Relaxed structures from a DFT study of one In atom on free-standing monolayer GaS with one S vacancy in the upper face

They can include metastable forms and reference structures, such as a clean host or a free molecule. Learned potentials proposed many of the starting structures, and made any amorphous part.

A slab (Ga32InS31, net moment 1 μB), relaxed in r2SCAN+rVV10:
64
Lattice="14.3082 0 0 -7.1541 12.3913 0 0 0 19" pbc="T T F"
S 7.137 12.347 6.435
S 7.139 0.009 6.643
S -1.788 3.118 6.551
S 1.759 3.117 6.555
S 5.344 3.075 6.606
S 8.935 3.076 6.606
S -0.013 6.226 6.579
S 3.555 6.185 6.589
S 7.14 6.157 6.586
S 10.725 6.184 6.588
S -1.801 9.303 6.582
S 1.774 9.304 6.581
S 5.342 9.261 6.556
S 8.939 9.26 6.554
S -3.601 12.384 6.58
S 3.572 12.385 6.581
Ga 1.714 1.018 7.575
Ga 12.563 1.022 7.578
Ga -0.015 4.159 7.648
Ga 5.355 7.208 7.648
Ga 8.926 7.207 7.646
Ga -3.604 10.314 7.645
Ga 3.577 10.315 7.645
Ga 7.142 10.318 7.595
Ga 5.318 1.016 7.69
Ga 8.96 1.017 7.69
Ga 3.547 4.116 7.657
Ga 7.139 4.099 7.674
Ga 10.733 4.115 7.655
Ga -1.805 7.242 7.659
Ga 1.777 7.243 7.66
Ga -0.013 10.318 7.675
Ga 1.378 1.047 10.003
Ga 12.893 1.058 10.008
Ga 5.258 1.02 10.134
Ga 9.02 1.021 10.133
Ga 3.538 4.111 10.095
Ga 7.139 4.078 10.115
Ga 10.739 4.111 10.093
Ga -0.016 4.208 10.094
Ga 5.361 7.187 10.084
Ga 8.922 7.182 10.082
Ga -1.815 7.266 10.101
Ga 1.788 7.268 10.101
Ga -3.643 10.333 10.08
Ga -0.012 10.336 10.111
Ga 3.617 10.336 10.08
Ga 7.149 10.391 10.059
S 3.301 0.022 11.099
S 10.974 0.025 11.099
S -1.761 3.104 11.147
S 1.729 3.098 11.141
S 5.381 9.262 11.135
S 8.907 9.253 11.137
S 7.139 0.012 11.168
S 5.321 3.079 11.194
S 8.957 3.081 11.193
S 3.554 6.186 11.168
S 7.141 6.151 11.171
S 10.727 6.184 11.167
S -0.013 6.262 11.178
S -1.832 9.338 11.173
S 1.808 9.34 11.174
In 7.163 12.089 12.566

A slab (Ga32InS31, net moment 1 μB), relaxed in r2SCAN+rVV10:
64
Lattice="14.3082 0 0 -7.1541 12.3913 0 0 0 19" pbc="T T F"
S -7.109 12.372 6.291
S 1.781 3.145 6.419
S 5.335 9.275 6.442
S 8.939 9.262 6.45
S -3.543 12.377 6.411
S 7.164 -0.001 6.515
S 5.371 3.094 6.496
S 8.951 3.076 6.518
S 12.529 3.075 6.509
S -0.025 6.197 6.485
S 3.561 6.202 6.482
S 7.15 6.175 6.497
S 10.718 6.163 6.53
S -1.809 9.284 6.479
S 1.751 9.285 6.462
S 3.591 12.383 6.514
Ga 1.797 1.041 7.426
Ga 7.143 10.355 7.447
Ga 12.621 0.967 7.514
Ga 3.564 4.128 7.538
Ga 5.357 7.227 7.536
Ga -3.601 10.331 7.524
Ga 3.549 10.297 7.529
Ga 5.348 1.02 7.555
Ga 8.959 1.015 7.593
Ga 0.004 4.133 7.566
Ga 7.16 4.112 7.578
Ga 10.746 4.091 7.6
Ga -1.803 7.228 7.571
Ga 1.762 7.229 7.551
Ga 8.929 7.225 7.57
Ga -0.025 10.314 7.56
Ga 13.171 0.79 9.896
Ga 1.568 1.125 9.879
Ga 6.989 10.534 9.901
Ga 5.28 1.031 9.996
Ga 8.952 1.022 10.035
Ga 10.781 4.044 10.037
Ga -0.008 4.142 10.011
Ga 3.567 4.13 9.977
Ga 7.168 4.105 10.017
Ga -1.832 7.245 10.007
Ga 1.747 7.233 9.994
Ga 5.352 7.176 9.975
Ga 8.896 7.259 10.008
Ga -0.063 10.324 10.001
Ga 3.51 10.304 9.96
Ga -3.674 10.372 9.961
S 3.385 0.052 10.995
S 12.606 2.935 11.019
S 5.319 9.274 11.016
S 8.79 9.406 10.996
S 3.704 12.375 10.956
S 1.793 3.125 11.065
S 5.349 3.095 11.066
S 8.955 3.073 11.117
S -0.04 6.214 11.082
S 3.549 6.199 11.061
S 7.134 6.183 11.083
S 10.703 6.18 11.064
S -1.885 9.328 11.059
S 1.734 9.297 11.076
S -0.05 12.389 11.07
In 5.935 11.728 12.709

A slab (Ga32InS31, net moment 1 μB), relaxed in r2SCAN+rVV10:
64
Lattice="14.3082 0 0 -7.1541 12.3913 0 0 0 19" pbc="T T F"
In -0.088 2.099 6.127
S -7.105 12.378 8.141
S 3.593 0.009 8.204
S 5.376 3.094 8.238
S -0.012 6.19 8.247
S 3.563 6.195 8.23
S 7.159 6.179 8.227
S -5.344 9.264 8.166
S -1.793 9.297 8.229
S 1.776 9.298 8.234
S 5.327 9.271 8.17
S 7.178 0.012 8.275
S 10.78 0.001 8.285
S 1.764 3.116 8.26
S 8.967 3.081 8.255
S 10.738 6.174 8.26
S -1.75 3.06 8.365
Ga 1.813 1.009 9.349
Ga 5.363 1.025 9.326
Ga 3.612 4.148 9.314
Ga 7.171 4.122 9.317
Ga -1.794 7.244 9.328
Ga 1.777 7.242 9.317
Ga 5.368 7.23 9.285
Ga 8.939 7.235 9.302
Ga -3.593 10.329 9.286
Ga -0.008 10.324 9.324
Ga 3.577 10.304 9.33
Ga 7.148 10.252 9.253
Ga 12.6 0.93 9.439
Ga 8.981 1.022 9.362
Ga 10.704 4.136 9.374
Ga 0.019 4.183 9.425
Ga 5.364 7.23 11.723
Ga 8.904 7.283 11.743
Ga -3.669 10.381 11.724
Ga 6.964 10.529 11.714
Ga 13.101 0.698 11.832
Ga 5.296 1.034 11.767
Ga 9.045 1.008 11.802
Ga 1.482 1.087 11.795
Ga 3.564 4.127 11.757
Ga 7.183 4.113 11.756
Ga 10.797 4.07 11.816
Ga -1.818 7.267 11.768
Ga 1.761 7.252 11.76
Ga -0.039 10.341 11.761
Ga 3.567 10.331 11.776
Ga -0.01 4.165 11.86
S 8.808 9.405 12.745
S 7.145 0.017 12.808
S 3.409 0.051 12.777
S -1.72 2.987 12.816
S 5.365 3.107 12.814
S 3.565 6.207 12.793
S 7.147 6.193 12.801
S 10.708 6.21 12.805
S -1.869 9.347 12.808
S 1.752 9.312 12.83
S 5.336 9.26 12.82
S 3.74 12.381 12.802
S 1.801 3.147 12.873
S 8.966 3.085 12.852
S -0.03 6.258 12.863

A slab (Ga32InS31, net moment 1 μB), relaxed in r2SCAN+rVV10:
64
Lattice="14.3082 0 0 -7.1541 12.3913 0 0 0 19" pbc="T T F"
In 7.161 10.291 6.091
S 1.785 3.132 8.199
S -7.107 12.32 8.189
S -3.538 12.388 8.194
S 7.178 0.007 8.279
S 5.38 3.1 8.253
S 8.967 3.083 8.277
S 12.543 3.055 8.308
S -0.013 6.201 8.258
S 3.576 6.209 8.261
S 7.159 6.182 8.266
S 10.73 6.172 8.296
S -1.801 9.295 8.251
S 1.784 9.3 8.26
S 5.372 9.3 8.295
S 8.924 9.283 8.288
S 3.608 12.384 8.305
Ga 5.372 1.032 9.329
Ga 1.838 1.061 9.282
Ga 3.573 4.125 9.312
Ga 7.173 4.105 9.344
Ga -1.79 7.235 9.348
Ga 1.772 7.234 9.338
Ga -0.011 10.327 9.339
Ga -3.558 10.361 9.33
Ga 8.966 1.028 9.376
Ga 12.586 0.981 9.408
Ga 0.015 4.136 9.354
Ga 10.757 4.095 9.379
Ga 5.37 7.198 9.35
Ga 8.94 7.192 9.369
Ga 3.541 10.334 9.386
Ga 7.154 10.33 9.491
Ga 1.508 1.098 11.736
Ga 13.072 0.728 11.82
Ga 5.298 1.036 11.77
Ga 9.024 1.009 11.816
Ga -0.006 4.145 11.798
Ga 3.569 4.128 11.75
Ga 7.182 4.112 11.785
Ga 10.793 4.058 11.817
Ga 1.757 7.242 11.778
Ga 5.362 7.238 11.789
Ga -1.819 7.256 11.784
Ga 8.903 7.285 11.811
Ga -0.045 10.338 11.778
Ga 3.555 10.327 11.834
Ga -3.67 10.38 11.771
Ga 6.954 10.598 11.925
S 7.133 0.013 12.825
S 10.868 -0.001 12.817
S 3.408 0.064 12.776
S -1.705 2.972 12.812
S 1.797 3.138 12.849
S 5.362 3.103 12.827
S 3.559 6.197 12.82
S 10.714 6.196 12.833
S -1.867 9.338 12.83
S 8.827 9.403 12.827
S 8.965 3.081 12.874
S -0.032 6.225 12.855
S 7.145 6.187 12.851
S 1.733 9.301 12.857
S 5.305 9.254 12.909

A slab (Ga32InS31, net moment 1 μB), relaxed in r2SCAN+rVV10:
64
Lattice="14.3082 0 0 -7.1541 12.3913 0 0 0 19" pbc="T T F"
In 5.326 11.334 6.11
S -1.788 3.12 8.23
S -5.347 9.285 8.229
S 7.078 12.349 8.186
S 7.126 0.006 8.295
S 1.761 3.066 8.311
S 5.339 3.084 8.281
S 8.928 3.101 8.269
S -3.572 6.2 8.27
S 0.01 6.202 8.269
S 3.567 6.169 8.296
S 7.148 6.184 8.269
S -1.779 9.3 8.269
S 1.8 9.301 8.271
S 5.346 9.284 8.281
S -3.619 12.385 8.31
S 3.557 12.38 8.279
Ga 10.736 4.13 9.336
Ga -1.777 7.236 9.348
Ga 8.943 7.235 9.336
Ga 1.726 0.998 9.413
Ga 5.322 1.028 9.383
Ga 8.896 1.054 9.36
Ga 12.515 1.08 9.371
Ga -0.015 4.141 9.371
Ga 3.551 4.096 9.384
Ga 7.127 4.116 9.35
Ga 1.785 7.231 9.361
Ga 5.36 7.179 9.361
Ga -3.576 10.31 9.37
Ga 0 10.323 9.36
Ga 3.554 10.314 9.399
Ga 7.193 10.3 9.373
Ga 1.22 0.706 11.822
Ga 5.272 1.013 11.822
Ga 9.01 1.036 11.805
Ga 12.814 1.106 11.815
Ga 0.006 4.148 11.816
Ga 3.513 4.061 11.823
Ga 7.12 4.112 11.789
Ga 10.741 4.133 11.773
Ga -1.762 7.245 11.788
Ga 8.948 7.239 11.773
Ga 1.815 7.259 11.8
Ga 5.401 7.287 11.806
Ga -3.56 10.325 11.816
Ga 0.039 10.335 11.799
Ga 3.66 10.376 11.825
Ga 7.365 10.552 11.817
S 7.167 0.016 12.837
S 10.894 0.066 12.815
S 1.708 2.97 12.812
S 8.941 3.108 12.841
S -3.565 6.205 12.832
S 3.596 6.2 12.837
S 7.162 6.192 12.842
S 5.503 9.405 12.815
S -3.728 12.388 12.812
S 5.339 3.084 12.883
S -1.796 3.158 12.89
S 0.03 6.229 12.867
S -5.319 9.26 12.89
S -1.745 9.304 12.867
S 1.855 9.333 12.867

A slab (Ga32InS31, net moment 1 μB), relaxed in r2SCAN+rVV10:
64
Lattice="14.3082 0 0 -7.1541 12.3913 0 0 0 19" pbc="T T F"
S -1.789 3.123 7.143
S -3.569 6.2 7.143
S -5.345 9.281 7.142
S 1.765 3.106 7.171
S 5.345 3.087 7.181
S 8.938 3.094 7.171
S 0.001 6.193 7.212
S 3.564 6.187 7.161
S 7.148 6.195 7.17
S -1.793 9.298 7.211
S 1.798 9.301 7.207
S 5.347 9.278 7.156
S -3.583 12.37 7.171
S -0.015 12.387 7.163
S 3.555 12.385 7.158
S 7.111 12.365 7.462
Ga 5.357 1.019 8.248
Ga 8.928 1.024 8.24
Ga 3.56 4.133 8.248
Ga 7.145 4.126 8.235
Ga 10.731 4.144 8.227
Ga 5.349 7.221 8.239
Ga 8.954 7.222 8.226
Ga 1.837 1.062 8.26
Ga 12.385 1.117 8.322
Ga -0.019 4.119 8.274
Ga -1.801 7.223 8.261
Ga 1.798 7.228 8.262
Ga 7.159 10.163 8.324
Ga -3.599 10.317 8.274
Ga 0.003 10.337 8.263
Ga 3.598 10.339 8.266
Ga 5.4 1.023 10.691
Ga 8.906 1.031 10.68
Ga 2.092 1.216 10.673
Ga -0.018 4.135 10.725
Ga 7.144 4.126 10.667
Ga 3.585 4.169 10.69
Ga 10.702 4.19 10.667
Ga -1.797 7.226 10.698
Ga 1.806 7.239 10.697
Ga 5.344 7.198 10.678
Ga 8.978 7.175 10.666
Ga -3.587 10.311 10.724
Ga 0.015 10.339 10.697
Ga 3.619 10.35 10.713
Ga 12.275 1.287 10.752
Ga 7.245 9.987 10.754
In 7.114 12.367 11.464
S 5.362 3.097 11.748
S 8.931 3.107 11.734
S 7.155 6.182 11.733
S 7.15 0 11.792
S 10.636 0.019 11.819
S 1.82 3.182 11.836
S -3.573 6.199 11.788
S 0.011 6.218 11.76
S 3.573 6.195 11.792
S 5.33 9.198 11.82
S -1.767 9.296 11.76
S 1.81 9.308 11.756
S -3.497 12.381 11.834
S -1.87 3.28 11.859
S -5.251 9.132 11.857

A slab (Ga32InS31, net moment 1 μB), relaxed in r2SCAN+rVV10:
64
Lattice="14.3082 0 0 -7.1541 12.3913 0 0 0 19" pbc="T T F"
S -7.048 12.329 6.21
S -1.733 3.069 6.334
S 1.813 3.116 6.34
S -5.304 9.24 6.287
S 5.362 9.262 6.34
S -3.5 12.364 6.287
S 3.63 12.356 6.334
S 5.403 3.083 6.374
S 8.992 3.069 6.377
S -3.54 6.166 6.376
S 0.026 6.177 6.389
S 3.599 6.182 6.362
S 7.185 6.169 6.374
S -1.753 9.272 6.357
S 1.817 9.279 6.389
S 0.044 12.374 6.376
Ga 1.847 1.006 7.353
Ga 5.388 1.005 7.425
Ga 9.014 0.989 7.416
Ga 12.643 0.961 7.379
Ga 0.02 4.1 7.45
Ga 3.6 4.117 7.43
Ga 7.201 4.103 7.432
Ga 10.804 4.09 7.416
Ga -1.761 7.219 7.443
Ga 1.817 7.211 7.448
Ga 5.388 7.214 7.43
Ga 8.977 7.222 7.425
Ga -3.559 10.315 7.389
Ga 0.022 10.306 7.443
Ga 3.613 10.323 7.45
Ga 7.206 10.288 7.353
Ga 9.01 0.961 9.849
Ga 1.682 1.095 9.813
Ga 10.826 4.108 9.849
Ga -3.626 10.353 9.832
Ga 7.047 10.386 9.813
In 13.262 0.604 9.89
Ga 5.331 1.018 9.864
Ga 3.604 4.135 9.867
Ga 7.16 4.126 9.874
Ga 0.047 4.153 9.909
Ga -1.785 7.244 9.88
Ga 1.802 7.22 9.886
Ga 5.375 7.201 9.867
Ga 8.938 7.264 9.864
Ga -0.013 10.314 9.88
Ga 3.581 10.273 9.909
S 3.48 0.025 10.903
S 7.161 0.001 10.929
S 5.39 3.084 10.947
S 9.01 3.058 10.917
S 7.177 6.181 10.946
S 10.733 6.188 10.929
S -1.833 9.319 10.936
S 8.872 9.364 10.903
S -1.732 3.054 10.978
S 1.837 3.127 10.963
S 0.005 6.219 10.969
S 3.592 6.187 10.959
S 5.365 9.236 10.963
S 1.77 9.277 10.969
S 3.642 12.363 10.979
Ga 10.868 1.985 12.79

A slab (Ga32InS31, net moment 1 μB), relaxed in r2SCAN+rVV10:
64
Lattice="14.3082 0 0 -7.1541 12.3913 0 0 0 19" pbc="T T F"
S -7.11 12.365 6.467
S -1.835 3.229 6.62
S 3.439 12.367 6.621
S 7.104 0.013 6.726
S 1.746 3.11 6.723
S 5.317 3.119 6.735
S 8.889 3.129 6.737
S -0.007 6.22 6.72
S 7.111 6.226 6.734
S 10.696 6.231 6.725
S -5.346 9.285 6.669
S -1.781 9.29 6.701
S 1.764 9.288 6.719
S 5.334 9.325 6.721
S -3.563 12.379 6.671
S 3.559 6.207 6.771
Ga 1.746 0.981 7.672
Ga 7.18 10.386 7.67
Ga 5.323 1.046 7.79
Ga 8.897 1.043 7.776
In 12.523 1.031 7.84
Ga 3.523 4.128 7.819
Ga -0.057 4.156 7.774
Ga 7.099 4.162 7.807
Ga 10.701 4.164 7.776
Ga -1.802 7.238 7.792
Ga 1.761 7.245 7.816
Ga 5.341 7.278 7.818
Ga 8.911 7.257 7.788
Ga -3.568 10.321 7.764
Ga -0.015 10.333 7.792
Ga 3.527 10.364 7.772
Ga 1.594 0.72 10.112
Ga 7.337 10.647 10.108
Ga 5.305 1.044 10.224
Ga 8.885 1.07 10.218
Ga -0.065 4.099 10.217
Ga 7.076 4.175 10.246
Ga 10.673 4.159 10.219
Ga -1.79 7.218 10.233
Ga 1.773 7.239 10.246
Ga 8.905 7.27 10.221
Ga -3.536 10.302 10.21
Ga 0.008 10.333 10.233
Ga 3.573 10.401 10.214
Ga 3.495 4.078 10.262
Ga 5.372 7.325 10.261
Ga 12.555 1.015 10.466
S 1.647 2.877 11.212
S 5.49 9.532 11.21
S 7.103 0.015 11.295
S 5.304 3.098 11.329
S 8.876 3.136 11.292
S -0.003 6.168 11.305
S 3.562 6.206 11.308
S 7.124 6.248 11.328
S 10.695 6.23 11.295
S -5.371 9.35 11.258
S -1.765 9.28 11.311
S 1.813 9.313 11.305
S -3.637 12.367 11.26
S 10.631 0.032 11.358
S 12.445 3.17 11.361
Ga 14.147 0.031 12.533

A slab (Ga32InS31, net moment 1 μB), relaxed in r2SCAN+rVV10:
64
Lattice="14.3082 0 0 -7.1541 12.3913 0 0 0 19" pbc="T T F"
S 1.743 3.135 7.145
S 3.544 6.212 7.147
S -5.332 9.265 7.063
S 5.308 9.309 7.143
S -3.539 12.375 7.066
S 7.136 0.013 7.154
S 5.328 3.116 7.151
S 8.917 3.111 7.184
S -1.821 3.161 7.162
S -0.016 6.205 7.191
S 7.119 6.216 7.152
S 10.711 6.203 7.154
S -1.79 9.294 7.162
S 1.772 9.302 7.191
S -7.103 12.357 7.199
S 3.505 12.386 7.162
Ga 1.864 1.042 8.144
Ga 7.182 10.247 8.144
Ga 5.344 1.039 8.202
Ga 8.911 1.036 8.245
Ga 7.117 4.15 8.224
Ga 3.538 4.151 8.222
Ga 10.711 4.154 8.245
Ga -1.815 7.233 8.239
Ga 1.771 7.238 8.248
Ga 5.326 7.249 8.221
Ga 8.925 7.242 8.202
Ga -3.594 10.333 8.191
Ga -0.018 10.345 8.239
Ga -0.052 4.14 8.259
Ga 3.544 10.365 8.258
In 12.503 1.041 8.568
Ga 5.342 1.049 10.641
Ga 1.966 1.087 10.573
Ga 8.917 7.238 10.641
Ga 7.199 10.144 10.573
Ga -3.598 10.337 10.645
Ga 8.846 1.063 10.685
Ga -0.059 4.13 10.712
Ga 3.537 4.167 10.662
Ga 7.097 4.162 10.657
Ga 10.656 4.199 10.685
Ga -1.822 7.239 10.675
Ga 1.763 7.244 10.68
Ga 5.314 7.243 10.662
Ga -0.025 10.35 10.675
Ga 3.552 10.379 10.712
Ga 12.294 1.17 11.271
Ga 14.273 0.017 11.434
S 1.768 3.104 11.747
S 5.317 3.114 11.724
S 8.874 3.137 11.745
S -0.025 6.218 11.749
S 7.116 6.227 11.723
S -1.815 9.309 11.729
S 1.759 9.306 11.749
S 5.351 9.306 11.745
S 7.076 0.019 11.755
S 3.544 6.214 11.766
S 10.676 6.253 11.756
S -5.346 9.264 11.758
S -3.546 12.388 11.757
S -1.909 3.342 11.937
S 3.312 12.378 11.934

A slab (Ga32InS31, net moment 1 μB), relaxed in r2SCAN+rVV10:
64
Lattice="14.3082 0 0 -7.1541 12.3913 0 0 0 19" pbc="T T F"
S -1.847 3.329 6.925
S 3.293 12.3 6.874
S 7.113 12.322 7.023
S 1.702 3.158 7.123
S -0.035 6.282 7.132
S 10.663 6.258 7.102
S 5.328 9.295 7.15
S 5.264 3.053 7.223
S 8.86 3.097 7.159
S 3.528 6.21 7.172
S 7.08 6.174 7.152
S -1.855 9.345 7.189
S 1.725 9.303 7.169
S 8.932 9.283 7.197
S 3.449 0.003 7.317
S 6.993 0.023 7.253
In 12.276 1.11 8.092
Ga 10.683 4.182 8.141
Ga 8.879 0.999 8.192
Ga 1.594 1.077 8.198
Ga 3.487 4.145 8.242
Ga 7.068 4.112 8.241
Ga -0.101 4.208 8.177
Ga 5.319 7.24 8.237
Ga 8.875 7.202 8.214
Ga -1.849 7.258 8.202
Ga 1.746 7.258 8.242
Ga 7.126 10.336 8.199
Ga 3.523 10.382 8.159
Ga -3.632 10.31 8.341
Ga -0.052 10.331 8.269
Ga 5.229 1.027 8.372
Ga 0.709 1.565 10.426
Ga 9.013 1.019 10.645
Ga 12.574 1.311 10.647
Ga 10.659 4.171 10.586
Ga 8.916 7.093 10.637
Ga -1.807 7.227 10.64
Ga 3.666 10.436 10.612
Ga 7.048 4.081 10.677
Ga 3.483 4.152 10.676
Ga -0.126 4.311 10.653
Ga 5.363 7.25 10.675
Ga 1.803 7.297 10.672
Ga 7.311 10.22 10.66
Ga 0.035 10.336 10.699
Ga 5.27 0.994 10.814
Ga -3.483 10.156 10.787
Ga -5.613 12.103 11.564
S 10.883 0.079 11.741
S 8.899 3.096 11.678
S 1.636 3.25 11.738
S 7.107 6.143 11.748
S 3.566 6.236 11.748
S 10.72 6.182 11.721
S 1.888 9.377 11.716
S 5.432 9.36 11.713
S 7.193 0.016 11.752
S 5.245 3.09 11.802
S 12.394 3.305 11.788
S -0.009 6.315 11.756
S 8.999 9.062 11.797
S -1.684 9.208 11.811
S -3.4 12.088 12.125

A slab (Ga32InS31, net moment 1 μB), relaxed in r2SCAN+rVV10:
64
Lattice="14.3082 0 0 -7.1541 12.3913 0 0 0 19" pbc="T T F"
In 12.116 0.985 6.153
S 0.29 0.046 7.064
S 1.828 3.293 7.574
S -1.835 3.29 7.685
S 0.027 6.375 7.745
S 5.371 3.144 7.821
S 8.879 3.11 7.826
S -3.645 6.328 7.815
S -5.387 9.335 7.83
S -3.444 12.387 7.772
S 7.233 0.044 7.861
S 3.611 6.338 7.896
S 7.124 6.285 7.917
S -1.765 9.376 7.897
S 5.329 9.44 7.893
S 1.869 9.467 7.977
Ga 1.774 1.13 8.392
Ga 7.177 10.707 8.563
Ga -0.025 4.226 8.662
S 10.972 0.287 8.764
Ga 3.563 4.201 8.829
Ga 10.705 4.202 8.779
Ga 5.414 1.073 8.898
Ga 7.132 4.185 8.925
Ga -1.798 7.272 8.873
Ga 1.774 7.333 8.929
Ga -3.618 10.352 8.912
Ga 8.918 7.323 8.969
Ga 5.383 7.375 8.999
Ga 0.012 10.411 8.997
Ga 8.839 1.156 9.098
Ga 3.649 10.362 9.197
Ga 7.012 11.964 10.628
Ga 12.169 0.825 10.851
Ga 1.801 1.042 10.953
Ga -0.063 4.083 11.08
Ga 10.619 4.124 11.208
Ga 5.335 1.026 11.338
Ga 3.504 4.099 11.259
Ga -1.824 7.192 11.309
Ga 7.103 4.121 11.367
Ga 1.702 7.204 11.364
Ga 8.917 7.186 11.411
Ga -3.658 10.295 11.36
Ga -0.044 10.343 11.436
Ga 8.765 1.055 11.519
Ga 5.326 7.232 11.451
Ga 3.538 10.229 11.622
S 12.43 2.885 11.946
S 1.67 2.988 12.186
Ga 7.128 10.265 12.234
S 3.436 0.041 12.269
S -0.076 6.065 12.347
S 10.644 0.011 12.447
S 5.276 3.095 12.391
S 3.497 6.129 12.393
S 10.73 6.119 12.396
S -1.846 9.261 12.411
S 8.896 3.157 12.485
S 7.114 6.167 12.474
S 1.671 9.22 12.554
S -0.145 12.378 12.579
S -5.25 9.147 12.687
S 5.223 9.116 12.847

A slab (Ga32InS31, net moment 1 μB), relaxed in r2SCAN+rVV10:
64
Lattice="14.3082 0 0 -7.1541 12.3913 0 0 0 19" pbc="T T F"
S 3.638 0.005 7.043
S 8.974 9.233 7.03
S 5.396 3.098 7.138
S 1.776 3.164 7.114
S -0.025 6.236 7.135
S 3.554 6.204 7.088
S 7.169 6.166 7.137
S 1.741 9.295 7.134
S 5.299 9.264 7.103
S -7.037 12.317 7.105
S 7.166 0.012 7.194
S 8.999 3.065 7.219
S -1.752 3.156 7.196
S 10.727 6.176 7.197
S -1.816 9.309 7.15
S 3.543 12.331 7.189
Ga 1.873 1.056 8.107
Ga 7.177 10.222 8.102
Ga 5.352 1.034 8.217
Ga 7.187 4.11 8.232
Ga 0.015 4.197 8.248
Ga 3.597 4.151 8.17
Ga 1.775 7.236 8.188
Ga 5.354 7.197 8.167
Ga 8.934 7.24 8.214
Ga -1.804 7.254 8.234
Ga -0.03 10.327 8.233
Ga 3.531 10.279 8.243
Ga -3.63 10.353 8.159
Ga 8.967 0.992 8.282
Ga 10.776 4.127 8.285
In 12.599 0.986 8.502
Ga 1.797 1.309 10.524
Ga 6.92 10.171 10.516
Ga 3.654 4.205 10.603
Ga 5.337 7.122 10.6
Ga 1.759 7.25 10.627
Ga -3.741 10.419 10.606
Ga 8.957 0.979 10.723
Ga 5.281 1.052 10.658
Ga 7.217 4.093 10.669
Ga 10.78 4.148 10.726
Ga 0.073 4.38 10.7
Ga -1.854 7.311 10.67
Ga 8.882 7.297 10.655
Ga 3.406 10.142 10.697
Ga -0.102 10.343 10.669
Ga -0.589 1.666 11.049
Ga 5.437 12.069 10.997
S 7.067 0.015 11.737
S 3.401 0.087 11.703
S 5.386 3.118 11.717
S 3.544 6.212 11.717
S 7.147 6.168 11.713
S 10.671 6.267 11.734
S 5.249 9.091 11.746
S -1.95 9.388 11.705
S 8.779 9.403 11.704
S 9.003 3.061 11.777
S 1.9 3.299 11.75
S -0.026 6.376 11.785
S 1.625 9.233 11.783
S -1.673 3.439 11.97
S 3.365 12.131 11.953

A slab (Ga32InS31, net moment 1 μB), relaxed in r2SCAN+rVV10:
64
Lattice="14.3082 0 0 -7.1541 12.3913 0 0 0 19" pbc="T T F"
S -5.282 9.21 6.973
S -7.021 12.313 7.036
S -3.464 12.358 6.973
S 5.345 3.114 7.134
S 1.744 3.159 7.094
S 3.548 6.211 7.121
S 7.128 6.203 7.134
S -1.756 9.273 7.136
S 5.289 9.299 7.094
S 7.198 0.013 7.166
S 8.94 3.098 7.212
S 10.741 6.149 7.166
S -0.01 6.185 7.194
S 1.791 9.305 7.195
S 10.741 0.023 7.262
S 12.504 3.076 7.262
Ga 1.917 1.027 8.005
Ga 7.222 10.216 8.005
Ga -3.576 10.324 8.116
Ga 5.372 1.03 8.17
Ga 3.541 4.149 8.19
Ga 7.127 4.145 8.22
Ga -1.802 7.223 8.235
Ga 1.78 7.232 8.236
Ga 5.33 7.249 8.19
Ga 8.947 7.222 8.17
Ga -0.003 10.338 8.235
Ga 8.952 1.037 8.293
Ga -0.038 4.123 8.274
Ga 10.731 4.118 8.293
Ga 3.563 10.36 8.274
In 12.699 0.928 8.653
Ga 1.951 1.136 10.435
Ga 7.144 10.132 10.435
Ga 5.309 1.047 10.609
Ga 3.528 4.173 10.632
Ga 5.303 7.247 10.632
Ga 8.901 7.268 10.609
Ga -3.625 10.352 10.571
Ga 8.829 1.082 10.73
Ga -0.06 4.128 10.73
Ga 7.086 4.168 10.654
Ga 10.631 4.202 10.73
Ga -1.832 7.249 10.668
Ga 1.755 7.246 10.669
Ga -0.041 10.351 10.668
Ga 3.548 10.377 10.73
Ga 14.131 0.101 10.93
S 3.529 0.01 11.677
S 7.034 0.023 11.747
S 1.771 3.083 11.715
S 5.299 3.112 11.698
S -0.032 6.229 11.75
S 3.54 6.215 11.745
S 7.107 6.244 11.698
S 10.65 6.286 11.747
S -1.854 9.329 11.699
S 1.742 9.302 11.75
S 5.369 9.314 11.716
S 8.909 9.327 11.677
Ga 12.322 1.145 11.838
S 8.845 3.153 11.789
S -1.922 3.405 12.027
S 3.242 12.351 12.027

A slab (Ga32InS31, net moment 1 μB), relaxed in r2SCAN+rVV10:
64
Lattice="14.3082 0 0 -7.1541 12.3913 0 0 0 19" pbc="T T F"
S 3.577 0.009 7.123
S 7.151 0.01 7.147
S -1.788 3.144 7.088
S 1.764 3.138 7.121
S 5.352 3.108 7.133
S 3.553 6.209 7.109
S 7.138 6.201 7.133
S 10.72 6.192 7.147
S 5.318 9.294 7.122
S 8.935 9.288 7.124
S 3.537 12.367 7.088
S 8.949 3.093 7.178
S -0.024 6.205 7.175
S -1.822 9.312 7.161
S 1.768 9.309 7.175
S -7.11 12.365 7.271
Ga 12.482 1.054 8.067
Ga 5.355 1.042 8.207
Ga 8.943 1.02 8.235
Ga -0.014 4.134 8.244
Ga 7.14 4.138 8.211
Ga 10.742 4.135 8.235
Ga 3.561 4.154 8.196
Ga -1.818 7.246 8.229
Ga 1.781 7.232 8.219
Ga 5.337 7.229 8.196
Ga 8.929 7.232 8.207
Ga -3.618 10.349 8.227
Ga -0.03 10.341 8.229
Ga 3.567 10.336 8.244
Ga 1.865 1.107 8.261
Ga 7.128 10.221 8.261
Ga 5.366 1.05 10.641
Ga 7.145 4.135 10.644
Ga 3.583 4.19 10.635
Ga 5.317 7.192 10.635
Ga 8.927 7.219 10.641
Ga 8.903 1.007 10.686
Ga 1.941 1.243 10.708
In 12.299 1.16 10.654
Ga -0.022 4.168 10.703
Ga 10.733 4.176 10.686
Ga 1.777 7.235 10.651
Ga -1.827 7.261 10.663
Ga 7.047 10.087 10.709
Ga -0.048 10.342 10.663
Ga 3.533 10.326 10.704
Ga -3.643 10.363 10.673
Ga -7.014 12.309 11.371
S 7.113 0.01 11.745
S 5.355 3.117 11.709
S 8.935 3.102 11.715
S -0.023 6.25 11.724
S 3.553 6.209 11.746
S 7.131 6.194 11.709
S 10.701 6.225 11.745
S -1.842 9.324 11.729
S 1.73 9.285 11.724
S 3.632 0.035 11.768
S 1.829 3.255 11.791
S 5.249 9.178 11.791
S 8.939 9.228 11.768
S -1.812 3.296 11.912
S 3.393 12.312 11.912
